Relaxed point defects in GaTi3O12Tl9 (P21)

Each is one defect in a periodic cell, named by the atoms that it adds and removes. Nearby atoms may have rearranged, and its site needn't be the most stable one. Unless it was free, the lattice is the bulk crystal's, which may come from another functional.

Tl in place of one O atom (Ga4O47Ti12Tl37, charge +1), loosely relaxed in r2SCAN:
100
Lattice="7.6966 -10.1423 -0.0284 7.6966 10.1423 -0.0284 -0.092 0 12.8055" pbc="T T T"
Tl 0.687 -0.051 0.28
Tl 8.557 0.179 0.36
O 4.951 -6.093 0.81
O 8.652 -6.243 0.924
O 8.407 3.891 0.934
O 4.845 4.043 0.92
O 8.698 -3.31 1.037
O 12.439 -3.254 1.09
O 4.83 -3.19 1.115
O 8.622 6.934 1.075
Tl 2.843 2.233 1.333
Tl 10.554 2.577 1.315
Tl 6.687 -7.812 1.371
Tl 6.558 2.283 1.387
Tl 2.886 -1.867 1.948
Tl 10.558 -1.879 1.888
Ti 4.805 -4.784 2.031
Tl 6.788 -1.974 1.997
Ga 8.686 5.34 2.074
Tl 6.71 8.13 2.102
Ga 8.682 -4.828 2.163
Ti 4.792 5.356 2.159
O 10.613 5.332 2.463
O 6.715 -4.654 2.566
O 10.616 -4.706 2.616
O 6.669 5.59 2.628
O 4.806 -5.301 3.984
O 8.653 -5.253 4.043
O 8.665 4.931 3.965
O 4.818 4.795 4.09
Ti 6.713 -5.282 4.498
Ti 10.587 -5.296 4.541
Tl 8.657 1.643 4.522
Ti 6.759 4.877 4.531
Ti 10.591 4.852 4.454
Tl 8.641 -8.495 4.56
Tl 12.494 1.635 4.551
Tl 4.809 1.675 4.589
Tl 4.81 -2.316 5.096
Tl 12.504 -2.345 5.146
Tl 8.662 7.805 5.134
O 6.723 -6.961 5.219
Tl 8.66 -2.367 5.156
O 6.813 3.187 5.223
O 10.562 3.193 5.205
O 2.845 3.171 5.28
O 6.688 -3.967 5.721
O 10.61 6.197 5.652
O 10.612 -3.972 5.756
O 6.746 6.169 5.775
O 8.646 1.076 6.983
O 12.523 1.124 7.038
O 0.959 1.119 7.064
O 4.774 1.129 7.055
O 4.827 -1.872 7.482
O 12.526 -1.877 7.506
O 8.63 8.271 7.516
Tl 6.711 -7.399 7.61
O 8.638 -1.915 7.554
Tl 2.873 2.743 7.642
Tl 6.761 2.712 7.599
Tl 10.564 2.716 7.597
Tl 6.673 -3.459 8.158
Tl 2.888 -3.397 8.156
Tl 10.627 -3.443 8.201
Ti 4.794 -0.213 8.246
Ti 8.651 -0.222 8.231
Ti 12.514 -0.21 8.247
Tl 6.767 6.742 8.226
Ti 0.955 -0.191 8.288
O 6.718 -0.161 8.745
O 10.581 -0.179 8.696
O 2.887 -0.261 8.764
O 14.434 -0.184 8.772
O 8.68 0.315 10.179
O 12.46 0.272 10.219
O 4.776 0.387 10.197
O 1.027 0.522 10.178
Tl 8.565 -7.106 10.569
Ga 6.686 0.291 10.642
Ga 14.399 0.192 10.703
Ti 2.903 0.327 10.71
Ti 10.577 0.272 10.673
Tl 4.868 3.104 10.666
Tl 8.677 3.2 10.749
Tl 12.477 3.184 10.814
Tl 8.575 -2.521 11.001
Tl 12.641 -2.342 11.345
Tl 8.908 7.312 11.337
Tl 4.796 -2.56 11.461
O 6.712 -8.267 11.628
O 10.526 1.841 11.613
O 2.897 1.921 11.634
O 6.803 1.892 11.614
O 6.808 -1.142 11.84
O 10.496 -1.089 11.867
O 2.771 -1.01 11.92
Tl 10.454 -4.853 12.332
Tl 6.924 -4.904 12.372
Tl 6.757 5.223 12.405

Tl in place of one O atom (Ga4O47Ti12Tl37, charge +3), relaxed in r2SCAN:
100
Lattice="7.6966 -10.1423 -0.0284 7.6966 10.1423 -0.0284 -0.092 0 12.8055" pbc="T T T"
Tl 0.779 0.449 0.221
Tl 8.509 0.033 0.356
O 4.872 3.978 0.84
O 8.466 -6.334 0.892
O 4.671 -6.159 0.897
O 12.455 -3.242 1.039
O 8.526 3.846 0.967
O 8.633 6.782 1.015
O 4.669 -3.301 1.144
O 8.472 -3.284 1.073
Tl 10.511 2.312 1.442
Tl 6.591 2.261 1.466
Tl 2.872 2.555 1.475
Tl 6.519 -7.718 1.64
Tl 2.783 -1.804 1.764
Tl 10.49 -1.998 1.916
Tl 6.618 -1.963 1.99
Ti 4.737 5.332 2.025
Tl 6.76 8.099 2.031
Ga 8.629 -4.868 2.056
Ti 4.69 -4.827 2.153
Ga 8.575 5.285 2.176
O 6.599 -4.844 2.522
O 10.551 -4.832 2.451
O 10.508 5.298 2.573
O 6.628 5.509 2.567
O 8.601 -5.163 3.962
O 4.73 4.859 3.981
O 4.729 -5.176 4.116
O 8.554 4.959 4.073
Tl 8.639 -8.482 4.531
Ti 6.685 -5.253 4.504
Ti 10.517 -5.245 4.468
Ti 6.624 4.892 4.524
Tl 12.365 1.645 4.603
Tl 4.721 1.67 4.638
Tl 8.543 1.671 4.646
Ti 10.496 4.892 4.552
Tl 12.43 -2.272 4.989
Tl 4.732 -2.325 5.143
Tl 8.576 -2.284 5.121
Tl 8.579 7.803 5.06
O 6.702 -6.941 5.175
O 10.475 3.229 5.249
O 6.645 3.238 5.285
O 2.791 3.254 5.261
O 10.557 -3.879 5.644
O 6.711 -3.938 5.736
O 6.58 6.248 5.702
O 10.483 6.227 5.775
O 1.05 1.142 6.945
O 12.254 1.248 7.009
O 4.711 1.146 7.113
O 8.578 1.191 7.126
O 12.502 -1.746 7.356
Tl 6.694 -7.303 7.55
O 8.582 -1.808 7.546
O 8.479 8.321 7.451
O 4.72 -1.843 7.55
Tl 2.804 2.809 7.643
Tl 10.471 2.862 7.636
Tl 6.616 2.785 7.671
Tl 10.547 -3.354 8.076
Ti 12.402 -0.138 8.144
Tl 6.572 6.686 8.081
Tl 2.783 -3.385 8.178
Tl 6.697 -3.389 8.168
Ti 0.887 -0.173 8.158
Ti 4.724 -0.195 8.296
Ti 8.59 -0.156 8.306
O 14.356 0.259 8.452
O 2.755 -0.163 8.775
O 10.554 -0.167 8.76
O 6.65 -0.116 8.825
O 12.557 -0.003 10.242
O 0.734 -0.113 10.282
O 4.657 0.183 10.323
O 8.682 0.367 10.267
Ga 14.344 0.598 10.291
Tl 8.564 2.921 10.631
Ti 2.788 0.103 10.722
Ga 6.619 0.203 10.714
Ti 10.606 0.2 10.716
Tl 12.425 3.235 10.792
Tl 8.751 -6.695 10.904
Tl 4.673 3.024 10.935
Tl 8.472 7.593 10.991
Tl 4.85 -2.561 11.249
Tl 8.676 -2.823 11.289
Tl 12.292 -2.684 11.41
O 6.804 -8.192 11.506
O 10.655 1.77 11.62
O 2.536 1.63 11.682
O 6.663 1.798 11.679
O 6.837 -1.271 11.83
O 2.692 -1.286 11.865
O 10.456 -1.164 11.897
Tl 6.818 5.09 12.355
Tl 10.284 5.325 12.418
Tl 6.684 -4.889 12.499

Tl in place of one O atom (Ga4O47Ti12Tl37, charge -1), loosely relaxed in r2SCAN:
100
Lattice="7.6966 -10.1423 -0.0284 7.6966 10.1423 -0.0284 -0.092 0 12.8055" pbc="T T T"
Tl 0.752 -0.311 0.154
Tl 8.596 0.082 0.392
O 4.926 -6.158 0.902
O 4.738 3.871 0.888
O 8.43 -6.35 1.027
O 8.513 3.788 0.973
O 12.465 -3.358 1.072
O 8.566 -3.269 1.093
O 4.795 -3.248 1.115
O 8.578 6.858 1.14
Tl 6.626 -8.039 1.3
Tl 6.567 2.224 1.394
Tl 2.71 2.272 1.35
Tl 10.578 2.452 1.368
Tl 10.551 -2.024 1.877
Tl 6.707 -1.98 2.007
Tl 2.866 -1.923 1.999
Ti 4.78 -4.812 2.077
Ga 8.618 -4.848 2.112
Ti 4.699 5.215 2.065
Ga 8.678 5.254 2.097
Tl 6.648 8.031 2.123
O 6.615 5.375 2.532
O 10.591 5.372 2.54
O 10.54 -4.749 2.563
O 6.648 -4.625 2.629
O 8.607 -5.244 4.032
O 4.743 4.718 4.019
O 8.611 4.9 3.988
O 4.764 -5.3 4.066
Ti 6.685 -5.254 4.531
Ti 10.53 -5.279 4.507
Ti 6.675 4.862 4.453
Ti 10.544 4.885 4.502
Tl 8.597 -8.436 4.588
Tl 4.751 1.736 4.602
Tl 8.607 1.704 4.579
Tl 12.457 1.72 4.572
Tl 4.771 -2.307 5.145
Tl 8.605 -2.316 5.119
Tl 12.426 -2.205 5.099
Tl 8.624 7.881 5.121
O 6.704 -6.924 5.285
O 2.789 3.211 5.32
O 6.738 3.238 5.297
O 10.502 3.226 5.259
O 6.632 6.299 5.533
O 6.679 -3.909 5.723
O 10.593 -3.913 5.669
O 10.535 6.23 5.694
O 4.751 1.132 7.076
O 8.657 1.128 7.056
O 0.978 1.196 7.103
O 12.38 1.186 7.056
O 4.846 -1.875 7.506
O 8.549 -1.878 7.502
O 12.594 -1.805 7.463
O 8.481 8.336 7.499
Tl 10.516 2.808 7.629
Tl 6.679 -7.364 7.699
Tl 6.697 2.738 7.692
Tl 2.877 2.786 7.673
Tl 6.682 6.587 8.023
Tl 10.596 -3.295 8.142
Tl 6.682 -3.434 8.204
Tl 2.78 -3.265 8.23
Ti 12.466 -0.153 8.249
Ti 4.776 -0.213 8.265
Ti 8.629 -0.207 8.259
Ti 0.91 -0.14 8.302
O 10.548 -0.369 8.743
O 2.861 -0.339 8.74
O 6.707 -0.163 8.784
O 14.385 0.007 8.756
O 8.682 0.484 10.143
O 12.378 0.549 10.139
O 4.75 0.381 10.188
O 1.036 0.567 10.165
Tl 8.769 -7.009 10.667
Ti 2.888 0.228 10.703
Ti 10.553 0.237 10.695
Ga 6.673 0.302 10.669
Ga 14.291 0.437 10.701
Tl 8.638 3.089 10.752
Tl 12.269 3.244 10.803
Tl 4.716 3.136 10.888
Tl 6.806 7.834 10.935
Tl 8.539 -2.81 11.223
Tl 4.95 -2.611 11.42
Tl 11.624 -3.444 11.461
O 6.683 -8.03 11.573
Tl 9.67 6.491 11.633
O 2.869 1.773 11.732
O 10.468 1.775 11.738
O 6.731 1.89 11.663
O 2.803 -1.163 11.822
O 10.422 -1.142 11.825
O 6.865 -1.102 11.877
Tl 6.831 -5.164 12.365
Tl 6.79 5.102 12.428

Tl in place of one O atom (Ga4O47Ti12Tl37, charge -3), loosely relaxed in r2SCAN:
100
Lattice="7.6966 -10.1423 -0.0284 7.6966 10.1423 -0.0284 -0.092 0 12.8055" pbc="T T T"
Tl 0.754 -0.379 0.205
Tl 8.599 0.059 0.406
O 4.971 -6.185 0.886
O 4.646 3.799 0.865
O 8.402 -6.398 1.036
O 8.657 3.587 1.023
O 12.385 -3.439 1.143
O 8.579 -3.304 1.114
Tl 6.617 -8.122 1.219
O 4.748 -3.283 1.156
O 8.667 6.726 1.249
Tl 2.683 2.181 1.365
Tl 6.597 2.267 1.362
Tl 10.672 2.332 1.403
Tl 10.527 -2.086 1.958
Tl 6.696 -2.018 2.004
Tl 6.637 8.053 1.969
Ti 4.787 -4.861 2.086
Ga 8.614 -4.897 2.115
Tl 2.783 -2 2.084
Ti 4.691 5.115 2.069
Ga 8.694 5.085 2.1
O 6.627 5.168 2.493
O 10.525 -4.832 2.582
O 6.655 -4.651 2.64
O 10.619 5.195 2.554
O 4.739 4.674 4.037
O 8.624 4.826 4.013
O 4.788 -5.316 4.093
O 8.606 -5.264 4.051
Ti 6.681 4.812 4.448
Ti 6.695 -5.275 4.547
Ti 10.533 -5.3 4.523
Ti 10.561 4.829 4.513
Tl 8.624 -8.444 4.577
Tl 4.76 1.718 4.584
Tl 8.603 1.688 4.559
Tl 12.48 1.678 4.571
Tl 4.759 -2.336 5.142
Tl 8.622 -2.348 5.133
Tl 12.502 -2.212 5.079
Tl 8.544 7.834 5.078
O 6.72 -6.957 5.274
O 2.802 3.199 5.348
O 6.735 3.188 5.315
O 10.526 3.17 5.263
O 6.631 6.251 5.505
O 6.694 -3.933 5.746
O 10.586 -3.922 5.67
O 10.557 6.185 5.694
O 8.64 1.072 7.026
O 12.254 1.259 7.012
O 4.799 1.122 7.064
O 1.087 1.309 7.064
O 4.807 -1.895 7.501
O 8.571 -1.929 7.51
O 12.679 -1.706 7.463
O 8.434 8.461 7.466
Tl 10.436 2.819 7.638
Tl 6.679 -7.294 7.711
Tl 6.722 2.74 7.709
Tl 2.97 2.824 7.689
Tl 10.712 -3.25 8.139
Tl 6.669 -3.422 8.217
Tl 2.703 -3.211 8.19
Ti 12.467 -0.056 8.214
Ti 4.782 -0.221 8.254
Ti 8.635 -0.241 8.25
Ti 0.912 -0.027 8.253
Tl 6.716 6.718 8.27
O 14.383 0.352 8.6
O 10.548 -0.386 8.719
O 2.869 -0.292 8.704
O 6.711 -0.252 8.784
O 8.673 0.486 10.11
O 1.059 0.662 10.11
O 12.337 0.674 10.075
O 4.768 0.402 10.154
Tl 8.84 -6.959 10.63
Ga 14.313 0.555 10.593
Ti 2.902 0.286 10.665
Ga 6.681 0.29 10.659
Ti 10.53 0.274 10.665
Tl 12.198 3.287 10.759
Tl 4.781 3.229 11.003
Tl 8.599 3.214 10.976
Tl 8.49 -2.824 11.193
Tl 6.616 8.091 11.154
O 6.674 -7.911 11.48
Tl 11.582 -3.365 11.517
Tl 4.909 -2.66 11.453
Tl 9.556 6.657 11.536
O 2.908 1.821 11.708
O 10.45 1.783 11.747
O 6.736 1.865 11.665
O 2.814 -1.119 11.756
O 10.403 -1.105 11.794
O 6.867 -1.098 11.889
Tl 6.832 -5.232 12.34
Tl 6.761 5.412 12.423

Tl in place of one O atom (Ga4O47Ti12Tl37, charge +2, atomic moments summing to 0.4 μB), loosely relaxed in r2SCAN:
100
Lattice="7.6966 -10.1423 -0.0284 7.6966 10.1423 -0.0284 -0.092 0 12.8055" pbc="T T T"
Tl 0.659 0.176 0.3
Tl 8.497 0.034 0.363
O 4.871 3.953 0.833
O 8.434 -6.316 0.897
O 4.733 -6.171 0.884
O 8.499 3.83 0.945
O 12.436 -3.268 1.043
O 8.671 6.791 1.047
O 4.661 -3.306 1.15
O 8.474 -3.273 1.081
Tl 10.522 2.338 1.401
Tl 2.784 2.452 1.392
Tl 6.543 -7.766 1.538
Tl 6.575 2.226 1.467
Tl 2.806 -1.813 1.822
Tl 10.487 -2 1.922
Tl 6.612 -1.975 1.999
Ti 4.719 5.301 2.02
Tl 6.728 8.06 2.022
Ga 8.616 -4.86 2.066
Ti 4.703 -4.848 2.138
Ga 8.588 5.261 2.158
O 6.6 -4.806 2.545
O 10.539 -4.824 2.46
O 6.625 5.477 2.549
O 10.52 5.236 2.559
O 8.598 -5.162 3.977
O 4.728 4.861 3.985
O 4.732 -5.194 4.112
O 8.559 4.961 4.058
Tl 8.627 -8.452 4.549
Ti 6.681 -5.244 4.514
Ti 10.518 -5.242 4.467
Ti 6.627 4.896 4.509
Ti 10.5 4.888 4.542
Tl 4.712 1.679 4.629
Tl 8.55 1.679 4.62
Tl 12.399 1.68 4.605
Tl 12.432 -2.263 5.013
Tl 4.735 -2.327 5.133
Tl 8.576 -2.282 5.1
Tl 8.588 7.817 5.064
O 6.707 -6.921 5.213
O 6.649 3.239 5.267
O 10.472 3.23 5.263
O 2.793 3.261 5.272
O 10.555 -3.872 5.642
O 6.705 -3.921 5.74
O 6.589 6.248 5.696
O 10.486 6.237 5.746
O 1.01 1.194 6.989
O 12.295 1.246 7.023
O 4.734 1.158 7.095
O 8.582 1.194 7.096
O 12.499 -1.758 7.383
O 4.759 -1.84 7.523
O 8.576 -1.805 7.518
O 8.493 8.341 7.453
Tl 6.69 -7.338 7.606
Tl 10.483 2.858 7.641
Tl 2.832 2.816 7.653
Tl 6.619 2.799 7.658
Tl 10.553 -3.342 8.092
Tl 6.608 6.721 8.092
Tl 2.786 -3.352 8.194
Tl 6.695 -3.377 8.176
Ti 0.905 -0.146 8.184
Ti 12.41 -0.14 8.167
Ti 4.736 -0.193 8.277
Ti 8.59 -0.151 8.283
O 14.353 0.166 8.539
O 2.797 -0.175 8.736
O 10.538 -0.169 8.739
O 6.661 -0.106 8.796
O 0.845 0.111 10.212
O 12.496 0.061 10.232
O 8.667 0.392 10.24
O 4.679 0.162 10.3
Ga 14.347 0.477 10.411
Tl 8.545 2.932 10.644
Ti 2.794 0.151 10.717
Ga 6.623 0.204 10.692
Ti 10.575 0.216 10.706
Tl 12.441 3.186 10.793
Tl 8.688 -6.824 10.866
Tl 4.674 3.059 10.906
Tl 8.321 7.675 11.114
Tl 8.729 -2.854 11.295
Tl 4.828 -2.52 11.257
Tl 12.362 -2.622 11.409
O 6.748 -8.243 11.577
O 10.616 1.789 11.62
O 2.666 1.706 11.661
O 6.659 1.782 11.69
O 6.862 -1.282 11.793
O 2.654 -1.216 11.889
O 10.44 -1.137 11.9
Tl 6.805 5.09 12.361
Tl 10.29 5.372 12.372
Tl 6.694 -4.901 12.462

Tl in place of one O atom (Ga4O47Ti12Tl37, charge -2, atomic moments summing to 0.4 μB), relaxed in r2SCAN:
100
Lattice="7.6966 -10.1423 -0.0284 7.6966 10.1423 -0.0284 -0.092 0 12.8055" pbc="T T T"
Tl 0.73 -0.366 0.137
Tl 8.58 0.067 0.396
O 4.958 -6.18 0.901
O 4.677 3.814 0.895
O 8.422 -6.366 1.03
O 8.612 3.663 1.005
O 12.446 -3.421 1.09
O 4.757 -3.271 1.138
O 8.588 -3.27 1.103
O 8.651 6.767 1.227
Tl 6.636 -8.088 1.26
Tl 2.689 2.213 1.342
Tl 6.595 2.255 1.392
Tl 10.635 2.37 1.396
Tl 10.565 -2.046 1.895
Tl 2.824 -1.96 2.035
Tl 6.698 -2.004 2.011
Tl 6.668 8.02 2.033
Ga 8.628 -4.861 2.104
Ti 4.791 -4.842 2.087
Ga 8.706 5.139 2.113
Ti 4.701 5.155 2.072
O 6.631 5.249 2.515
O 10.543 -4.776 2.574
O 6.658 -4.625 2.632
O 10.618 5.263 2.563
O 8.616 -5.24 4.034
O 4.746 4.704 4.038
O 8.627 4.846 4.016
O 4.79 -5.305 4.089
Ti 6.703 -5.257 4.539
Ti 10.537 -5.279 4.516
Ti 6.686 4.833 4.461
Ti 10.564 4.853 4.518
Tl 8.617 -8.438 4.589
Tl 4.755 1.729 4.591
Tl 8.611 1.7 4.57
Tl 12.477 1.703 4.572
Tl 4.766 -2.326 5.139
Tl 8.623 -2.329 5.115
Tl 12.48 -2.22 5.087
Tl 8.586 7.854 5.111
O 6.731 -6.933 5.276
O 2.795 3.213 5.328
O 6.734 3.207 5.312
O 10.53 3.194 5.27
O 6.647 6.264 5.541
O 6.699 -3.914 5.736
O 10.596 -3.909 5.673
O 10.549 6.21 5.699
O 8.64 1.098 7.039
O 12.288 1.239 7.019
O 4.78 1.126 7.066
O 1.051 1.277 7.085
O 4.816 -1.887 7.496
O 8.556 -1.906 7.493
O 12.652 -1.739 7.457
O 8.443 8.42 7.493
Tl 10.457 2.822 7.64
Tl 6.672 -7.32 7.706
Tl 6.71 2.736 7.704
Tl 2.938 2.822 7.675
Tl 10.652 -3.245 8.146
Tl 6.676 -3.419 8.209
Tl 2.743 -3.222 8.215
Ti 8.627 -0.23 8.247
Ti 12.457 -0.085 8.216
Tl 6.706 6.674 8.162
Ti 4.776 -0.218 8.254
Ti 0.908 -0.06 8.277
O 14.375 0.25 8.646
O 10.54 -0.387 8.721
O 2.865 -0.31 8.72
O 6.705 -0.229 8.779
O 8.67 0.47 10.121
O 1.05 0.614 10.137
O 12.331 0.647 10.083
O 4.763 0.397 10.163
Tl 8.811 -6.986 10.622
Ga 14.269 0.521 10.628
Ti 10.528 0.245 10.675
Ti 2.9 0.262 10.68
Ga 6.675 0.279 10.659
Tl 12.192 3.271 10.78
Tl 8.609 3.141 10.883
Tl 4.771 3.173 10.95
Tl 6.633 7.996 11.092
Tl 8.5 -2.826 11.232
Tl 4.908 -2.656 11.448
O 6.661 -7.943 11.505
Tl 11.574 -3.45 11.489
Tl 9.553 6.62 11.59
O 2.899 1.808 11.705
O 6.74 1.847 11.679
O 2.821 -1.134 11.79
O 10.417 -1.144 11.794
O 10.439 1.755 11.757
O 6.854 -1.121 11.875
Tl 6.824 -5.237 12.333
Tl 6.772 5.254 12.452

Tl in place of one O atom (Ga4O47Ti12Tl37, charge -4, atomic moments summing to 0.4 μB), loosely relaxed in r2SCAN:
100
Lattice="7.6966 -10.1423 -0.0284 7.6966 10.1423 -0.0284 -0.092 0 12.8055" pbc="T T T"
Tl 0.755 -0.379 0.215
Tl 8.607 0.054 0.419
O 4.937 -6.196 0.882
O 4.643 3.8 0.87
O 8.428 -6.409 1.033
O 8.662 3.59 1.04
O 4.757 -3.296 1.143
O 8.586 -3.305 1.122
Tl 6.624 -8.12 1.238
O 12.346 -3.429 1.165
Tl 6.61 2.279 1.33
O 8.677 6.753 1.286
Tl 2.698 2.183 1.365
Tl 10.656 2.32 1.412
Tl 10.531 -2.058 1.965
Tl 6.692 -2.019 1.989
Tl 6.622 8.051 1.952
Ti 4.779 -4.869 2.081
Ga 8.62 -4.905 2.111
Tl 2.802 -1.977 2.055
Ti 4.697 5.116 2.072
Ga 8.683 5.095 2.102
O 6.628 5.16 2.497
O 10.525 -4.869 2.586
O 6.656 -4.682 2.627
O 10.615 5.21 2.561
O 4.742 4.678 4.046
O 8.624 4.832 4.023
O 4.786 -5.316 4.092
O 8.604 -5.273 4.051
Ti 6.693 -5.281 4.539
Ti 10.535 -5.312 4.519
Ti 6.681 4.816 4.454
Ti 10.56 4.834 4.511
Tl 8.616 -8.446 4.583
Tl 4.771 1.71 4.578
Tl 8.605 1.696 4.575
Tl 12.475 1.673 4.566
Tl 8.633 -2.357 5.119
Tl 4.745 -2.326 5.13
Tl 12.49 -2.204 5.064
Tl 8.546 7.842 5.061
O 6.713 -6.956 5.282
O 2.806 3.179 5.333
O 6.735 3.194 5.332
O 10.529 3.171 5.258
O 6.631 6.263 5.5
O 6.694 -3.926 5.725
O 10.577 -3.934 5.668
O 10.558 6.188 5.697
O 12.257 1.27 7.022
O 4.797 1.117 7.064
O 8.64 1.085 7.053
O 1.085 1.318 7.076
O 4.801 -1.896 7.5
O 8.577 -1.923 7.502
O 12.682 -1.697 7.459
O 8.438 8.466 7.466
Tl 10.448 2.854 7.644
Tl 6.67 -7.292 7.719
Tl 6.708 2.744 7.726
Tl 2.977 2.849 7.686
Tl 6.67 -3.412 8.201
Tl 2.698 -3.206 8.213
Tl 10.715 -3.24 8.151
Ti 12.464 -0.051 8.219
Ti 4.777 -0.222 8.257
Ti 8.638 -0.245 8.26
Ti 0.915 -0.024 8.259
Tl 6.714 6.736 8.279
O 14.384 0.351 8.601
O 10.553 -0.384 8.729
O 2.867 -0.291 8.709
O 6.708 -0.255 8.788
O 8.672 0.435 10.134
O 1.055 0.654 10.115
O 12.34 0.673 10.078
O 4.769 0.405 10.153
Tl 8.838 -6.957 10.617
Ga 14.313 0.547 10.597
Ti 2.907 0.299 10.673
Ga 6.678 0.291 10.667
Ti 10.537 0.268 10.685
Tl 8.602 3.195 10.831
Tl 12.193 3.289 10.781
Tl 4.778 3.242 10.955
Tl 8.479 -2.814 11.178
Tl 6.595 8.092 11.183
Tl 4.913 -2.683 11.424
O 6.68 -7.92 11.479
Tl 11.56 -3.441 11.548
O 6.73 1.898 11.623
Tl 9.571 6.604 11.592
O 2.909 1.84 11.709
O 10.445 1.79 11.745
O 2.836 -1.094 11.771
O 10.433 -1.099 11.828
O 6.845 -1.084 11.914
Tl 6.835 -5.24 12.338
Tl 6.791 5.385 12.32
